Relaxed structures from a DFT study of cyclo[C(CH2CH3)(SiI3)CHCHCHCH] adsorbed on Si-terminated IrSi(011) (axes b < a < c)

They can include metastable forms and reference structures, such as a clean host or a free molecule. Learned potentials proposed many of the starting structures, and made any amorphous part.

A slab (C7H9I3Ir48Si49), relaxed in rev-vdW-DF2 with the first 48 atoms held:
116
Lattice="13.176 0 0 -5.5698 11.9409 0 0 0 27.5" pbc="T T F"
Si 6.923 2.416 6
Si -0.296 2.818 6
Si 2.237 5.401 6
Si 8.194 5.803 6
Si -2.449 8.386 6
Si 3.507 8.788 6
Si 6.04 11.371 6
Si -1.179 11.774 6
Ir 0.398 0.6 6.788
Ir 4.62 2.107 6.788
Ir 8.888 3.585 6.788
Ir -0.066 5.092 6.788
Ir 4.201 6.571 6.788
Ir 8.423 8.078 6.788
Ir -0.485 9.556 6.788
Ir 3.737 11.063 6.788
Ir 6.696 0.194 7.05
Ir 10.963 1.672 7.05
Ir 2.009 3.179 7.05
Ir 6.277 4.657 7.05
Ir -2.677 6.164 7.05
Ir 1.59 7.643 7.05
Ir 5.812 9.15 7.05
Ir -3.096 10.628 7.05
Si 2.703 0.961 7.837
Si 8.66 1.364 7.837
Si 11.193 3.947 7.837
Si 3.973 4.349 7.837
Si 6.506 6.932 7.837
Si -0.713 7.334 7.837
Si 1.82 9.917 7.837
Si 7.777 10.319 7.837
Si 12.434 0.724 8.916
Si 5.215 1.126 8.916
Si 7.747 3.709 8.916
Si 0.528 4.111 8.916
Si 3.061 6.694 8.916
Si 9.018 7.096 8.916
Si -1.625 9.68 8.916
Si 4.331 10.082 8.916
Ir 10.131 0.415 9.704
Ir 1.222 1.894 9.704
Ir 5.444 3.401 9.704
Ir 9.712 4.879 9.704
Ir 0.758 6.386 9.704
Ir 5.025 7.864 9.704
Ir -3.929 9.371 9.704
Ir 0.339 10.849 9.704
Ir 7.522 1.508 9.911
Ir -1.377 2.971 9.905
Ir 2.845 4.494 9.919
Ir -1.853 7.475 9.899
Ir 2.427 8.941 9.908
Ir 6.641 10.47 9.896
Ir -2.259 11.933 9.913
Ir 7.126 5.984 9.953
Si 3.509 2.275 10.749
Si 9.507 2.641 10.735
Si -1.153 5.247 10.723
Si 7.322 8.268 10.729
Si 0.125 8.621 10.73
Si 2.62 11.23 10.717
Si -4.541 11.595 10.736
Si 4.823 5.63 10.778
Si 0.113 2.141 11.883
Si 6.111 2.49 11.89
Si 8.569 5.051 11.858
Si 1.466 5.466 11.891
Si 3.917 8.064 11.895
Si -3.32 8.446 11.906
Si -0.814 11.079 11.883
Si 5.226 11.435 11.855
Ir -2.527 6.204 12.507
Ir 5.98 9.222 12.5
Ir 6.828 0.26 12.567
Ir 10.971 1.829 12.575
Ir 2.164 3.257 12.61
Ir 6.251 4.79 12.605
Ir 1.588 7.813 12.57
Ir -3.129 10.766 12.587
Ir 4.18 1.32 12.798
Ir 8.361 2.849 12.798
Ir -0.486 4.313 12.796
Ir 3.692 5.874 12.831
Ir 7.965 7.178 12.775
Ir -1.044 8.828 12.776
Ir 3.296 10.269 12.757
Ir 7.45 11.822 12.754
Si 9.084 0.607 13.399
Si 1.837 1.016 13.407
Si 10.352 4.011 13.404
Si -0.289 6.603 13.383
Si 0.946 9.99 13.396
Si 4.404 3.606 13.454
Si 5.641 7.08 13.643
Si 8.1 9.631 13.59
H 5.37 9.658 14.813
C 8.604 7.522 14.942
H 9.667 7.277 14.98
H 7.773 5.477 15.12
C 7.59 6.55 15.069
C 8.099 8.887 15.377
C 6.296 7.193 15.487
H 6.875 11.441 15.847
C 5.619 9.65 15.9
C 6.716 8.586 16.044
H -4.371 9.43 16.026
H 5.136 11.751 15.992
H 5.671 6.587 16.161
C 5.945 11.077 16.318
H 4.702 9.3 16.403
H 6.049 11.19 17.406
Si 7.08 8.288 17.946
I 8.323 6.183 18.369
I 8.469 10.074 18.957
I 4.938 8.107 19.168

A slab (C7H9I3Ir48Si49), relaxed in rev-vdW-DF2 with the first 48 atoms held:
116
Lattice="13.176 0 0 -5.5698 11.9409 0 0 0 27.5" pbc="T T F"
Si 6.923 2.416 6
Si -0.296 2.818 6
Si 2.237 5.401 6
Si 8.194 5.803 6
Si -2.449 8.386 6
Si 3.507 8.788 6
Si 6.04 11.371 6
Si -1.179 11.774 6
Ir 0.398 0.6 6.788
Ir 4.62 2.107 6.788
Ir 8.888 3.585 6.788
Ir -0.066 5.092 6.788
Ir 4.201 6.571 6.788
Ir 8.423 8.078 6.788
Ir -0.485 9.556 6.788
Ir 3.737 11.063 6.788
Ir 6.696 0.194 7.05
Ir 10.963 1.672 7.05
Ir 2.009 3.179 7.05
Ir 6.277 4.657 7.05
Ir -2.677 6.164 7.05
Ir 1.59 7.643 7.05
Ir 5.812 9.15 7.05
Ir -3.096 10.628 7.05
Si 2.703 0.961 7.837
Si 8.66 1.364 7.837
Si 11.193 3.947 7.837
Si 3.973 4.349 7.837
Si 6.506 6.932 7.837
Si -0.713 7.334 7.837
Si 1.82 9.917 7.837
Si 7.777 10.319 7.837
Si 12.434 0.724 8.916
Si 5.215 1.126 8.916
Si 7.747 3.709 8.916
Si 0.528 4.111 8.916
Si 3.061 6.694 8.916
Si 9.018 7.096 8.916
Si -1.625 9.68 8.916
Si 4.331 10.082 8.916
Ir 10.131 0.415 9.704
Ir 1.222 1.894 9.704
Ir 5.444 3.401 9.704
Ir 9.712 4.879 9.704
Ir 0.758 6.386 9.704
Ir 5.025 7.864 9.704
Ir -3.929 9.371 9.704
Ir 0.339 10.849 9.704
Ir 7.523 1.506 9.912
Ir -1.373 2.978 9.905
Ir 2.836 4.495 9.912
Ir 7.113 5.965 9.914
Ir -1.852 7.483 9.91
Ir 2.429 8.949 9.911
Ir 6.641 10.455 9.907
Ir -2.261 11.928 9.972
Si 3.479 2.304 10.739
Si 9.499 2.661 10.735
Si -1.175 5.261 10.735
Si 0.144 8.619 10.722
Si 2.622 11.233 10.745
Si -4.535 11.596 10.745
Si 4.822 5.636 10.756
Si 7.319 8.245 10.753
Si 0.14 2.14 11.889
Si 6.135 2.517 11.891
Si 8.587 5.153 11.888
Si 1.46 5.481 11.886
Si 3.906 8.106 11.886
Si -3.277 8.533 11.911
Si -0.755 11.105 11.853
Si 5.242 11.454 11.864
Ir 10.985 1.855 12.545
Ir 6.843 0.299 12.602
Ir 2.148 3.276 12.623
Ir 6.299 4.852 12.613
Ir -2.534 6.28 12.569
Ir 1.611 7.816 12.591
Ir 5.944 9.241 12.558
Ir 4.179 1.36 12.743
Ir 7.493 11.816 12.734
Ir 8.377 2.893 12.804
Ir -0.498 4.33 12.801
Ir 3.691 5.868 12.814
Ir 8.006 7.362 12.816
Ir -0.975 8.841 12.767
Ir 3.314 10.313 12.805
Ir -2.989 10.815 12.756
Si 9.104 0.659 13.403
Si 4.404 3.618 13.428
Si 10.351 4.059 13.395
Si -0.274 6.606 13.406
Si 5.663 7.043 13.427
Si 0.986 10.013 13.407
Si 1.786 1.092 13.63
Si 8.087 9.648 13.643
H 6.853 11.884 14.805
C -3.019 10.024 14.921
C -2.5 11.34 14.933
H -2.39 9.131 14.966
H -1.43 11.552 15.005
C 2.024 0.38 15.431
C -4.442 9.995 15.429
C 7.075 11.921 15.908
H 11.329 1.68 16.047
H -0.131 2.124 15.985
C -4.659 11.417 16.047
H 2.429 1.143 16.114
H 8.522 9.16 16.116
H 6.378 11.187 16.346
C 12.332 1.388 16.391
H 12.348 1.466 17.487
Si -4.212 11.205 17.935
I -2.153 9.859 18.251
I 1.807 1.409 19.088
I 7.125 10.013 19.078

A slab (C7H9I3Ir48Si49), relaxed in rev-vdW-DF2 with the first 48 atoms held:
116
Lattice="13.176 0 0 -5.5698 11.9409 0 0 0 27.5" pbc="T T F"
Si 6.923 2.416 6
Si -0.296 2.818 6
Si 2.237 5.401 6
Si 8.194 5.803 6
Si -2.449 8.386 6
Si 3.507 8.788 6
Si 6.04 11.371 6
Si -1.179 11.774 6
Ir 0.398 0.6 6.788
Ir 4.62 2.107 6.788
Ir 8.888 3.585 6.788
Ir -0.066 5.092 6.788
Ir 4.201 6.571 6.788
Ir 8.423 8.078 6.788
Ir -0.485 9.556 6.788
Ir 3.737 11.063 6.788
Ir 6.696 0.194 7.05
Ir 10.963 1.672 7.05
Ir 2.009 3.179 7.05
Ir 6.277 4.657 7.05
Ir -2.677 6.164 7.05
Ir 1.59 7.643 7.05
Ir 5.812 9.15 7.05
Ir -3.096 10.628 7.05
Si 2.703 0.961 7.837
Si 8.66 1.364 7.837
Si 11.193 3.947 7.837
Si 3.973 4.349 7.837
Si 6.506 6.932 7.837
Si -0.713 7.334 7.837
Si 1.82 9.917 7.837
Si 7.777 10.319 7.837
Si 12.434 0.724 8.916
Si 5.215 1.126 8.916
Si 7.747 3.709 8.916
Si 0.528 4.111 8.916
Si 3.061 6.694 8.916
Si 9.018 7.096 8.916
Si -1.625 9.68 8.916
Si 4.331 10.082 8.916
Ir 10.131 0.415 9.704
Ir 1.222 1.894 9.704
Ir 5.444 3.401 9.704
Ir 9.712 4.879 9.704
Ir 0.758 6.386 9.704
Ir 5.025 7.864 9.704
Ir -3.929 9.371 9.704
Ir 0.339 10.849 9.704
Ir 3.312 0.001 9.919
Ir 7.519 1.502 9.908
Ir -1.372 2.976 9.911
Ir 7.124 5.968 9.9
Ir -1.853 7.471 9.906
Ir 2.429 8.944 9.899
Ir 6.642 10.461 9.914
Ir 2.853 4.51 9.953
Si 9.511 2.644 10.717
Si -1.184 5.255 10.735
Si 4.841 5.652 10.732
Si 7.298 8.252 10.736
Si 0.115 8.637 10.723
Si 2.631 11.222 10.73
Si 3.507 2.273 10.777
Si -4.549 11.605 10.75
Si 0.115 2.113 11.89
Si 6.094 2.484 11.898
Si 8.597 5.092 11.855
Si 1.397 5.425 11.858
Si 3.93 8.027 11.905
Si -3.236 8.472 11.884
Si -0.794 11.103 11.891
Si 5.257 11.41 11.883
Ir 6.274 4.841 12.51
Ir 1.562 7.797 12.507
Ir 6.851 0.266 12.572
Ir 10.966 1.821 12.568
Ir 2.141 3.214 12.602
Ir -2.539 6.239 12.577
Ir 5.95 9.18 12.589
Ir -3.091 10.802 12.611
Ir 4.203 1.352 12.831
Ir 8.355 2.851 12.759
Ir -0.51 4.305 12.798
Ir 3.58 5.778 12.775
Ir 8.006 7.272 12.75
Ir -1.014 8.847 12.797
Ir 3.313 10.25 12.777
Ir 7.478 11.81 12.799
Si 9.096 0.603 13.395
Si 10.328 4.013 13.401
Si -0.299 6.601 13.403
Si 8.193 9.557 13.408
Si 0.977 9.994 13.385
Si 1.848 1.04 13.454
Si 4.47 3.629 13.642
Si 5.746 6.938 13.594
H 7.016 4.779 14.818
C 3.621 6.518 14.938
H 2.957 7.383 14.967
H 2.105 4.913 15.114
C 3.158 5.191 15.057
C 5.068 6.622 15.382
C 4.279 4.277 15.481
C 6.816 4.771 15.914
H 6.48 2.616 16.044
C 5.361 5.235 16.05
H 5.27 7.488 16.034
H 8.181 3.115 16.115
H 3.974 3.459 16.15
H 7.493 5.532 16.338
C 7.164 3.385 16.44
H 7.141 3.326 17.538
Si 4.933 5.501 17.945
I 2.885 6.86 18.293
I 6.787 6.725 19.029
I 4.511 3.379 19.152

A slab (C7H9I3Ir48Si49), relaxed in rev-vdW-DF2 with the first 48 atoms held:
116
Lattice="13.176 0 0 -5.5698 11.9409 0 0 0 27.5" pbc="T T F"
Si 6.923 2.416 6
Si -0.296 2.818 6
Si 2.237 5.401 6
Si 8.194 5.803 6
Si -2.449 8.386 6
Si 3.507 8.788 6
Si 6.04 11.371 6
Si -1.179 11.774 6
Ir 0.398 0.6 6.788
Ir 4.62 2.107 6.788
Ir 8.888 3.585 6.788
Ir -0.066 5.092 6.788
Ir 4.201 6.571 6.788
Ir 8.423 8.078 6.788
Ir -0.485 9.556 6.788
Ir 3.737 11.063 6.788
Ir 6.696 0.194 7.05
Ir 10.963 1.672 7.05
Ir 2.009 3.179 7.05
Ir 6.277 4.657 7.05
Ir -2.677 6.164 7.05
Ir 1.59 7.643 7.05
Ir 5.812 9.15 7.05
Ir -3.096 10.628 7.05
Si 2.703 0.961 7.837
Si 8.66 1.364 7.837
Si 11.193 3.947 7.837
Si 3.973 4.349 7.837
Si 6.506 6.932 7.837
Si -0.713 7.334 7.837
Si 1.82 9.917 7.837
Si 7.777 10.319 7.837
Si 12.434 0.724 8.916
Si 5.215 1.126 8.916
Si 7.747 3.709 8.916
Si 0.528 4.111 8.916
Si 3.061 6.694 8.916
Si 9.018 7.096 8.916
Si -1.625 9.68 8.916
Si 4.331 10.082 8.916
Ir 10.131 0.415 9.704
Ir 1.222 1.894 9.704
Ir 5.444 3.401 9.704
Ir 9.712 4.879 9.704
Ir 0.758 6.386 9.704
Ir 5.025 7.864 9.704
Ir -3.929 9.371 9.704
Ir 0.339 10.849 9.704
Ir 7.525 1.508 9.905
Ir -1.366 2.978 9.91
Ir 7.119 5.963 9.913
Ir -1.848 7.477 9.911
Ir 2.43 8.947 9.912
Ir 6.644 10.46 9.913
Ir -2.263 11.93 9.906
Ir 2.834 4.486 9.973
Si 3.493 2.285 10.745
Si 9.51 2.651 10.736
Si -1.181 5.266 10.722
Si 4.862 5.619 10.742
Si 0.141 8.617 10.745
Si 2.64 11.227 10.736
Si 7.315 8.245 10.756
Si -4.552 11.611 10.753
Si 0.189 2.131 11.912
Si 6.125 2.526 11.888
Si 8.595 5.133 11.886
Si 1.453 5.504 11.854
Si 3.933 8.116 11.891
Si -3.235 8.459 11.886
Si -0.767 11.086 11.865
Si 5.284 11.454 11.888
Ir 6.854 0.292 12.547
Ir 11.008 1.851 12.569
Ir 6.307 4.826 12.625
Ir -2.528 6.258 12.591
Ir 1.624 7.821 12.603
Ir 5.98 9.253 12.612
Ir -3.069 10.786 12.559
Ir 4.18 1.339 12.733
Ir 3.712 5.856 12.746
Ir 8.38 2.873 12.8
Ir 2.136 3.358 12.759
Ir -0.505 4.347 12.768
Ir 8.003 7.319 12.814
Ir -0.985 8.856 12.805
Ir 3.327 10.309 12.804
Ir 7.532 11.86 12.815
Si 9.118 0.649 13.397
Si 10.348 4.037 13.404
Si -0.272 6.62 13.409
Si 5.663 7.016 13.429
Si 8.234 9.603 13.426
Si 0.996 10.024 13.402
Si 1.962 0.961 13.641
Si 4.48 3.573 13.633
H 4.707 0.985 14.802
C 1.436 3.005 14.921
C 2.416 4.024 14.94
H 0.363 3.208 14.974
H 2.166 5.085 15.008
C 1.998 1.694 15.427
C 3.741 3.477 15.438
C 4.497 1.044 15.907
C 3.378 2.082 16.048
H -2.281 11.169 16.022
H 1.322 1.158 16.11
H 4.27 4.156 16.126
H -0.529 10.905 16.05
H 5.435 1.445 16.328
C -1.331 11.572 16.406
H -1.348 11.51 17.504
Si 3.044 2.442 17.937
I 1.674 4.483 18.267
I 1.79 0.636 19.078
I 5.203 2.811 19.079
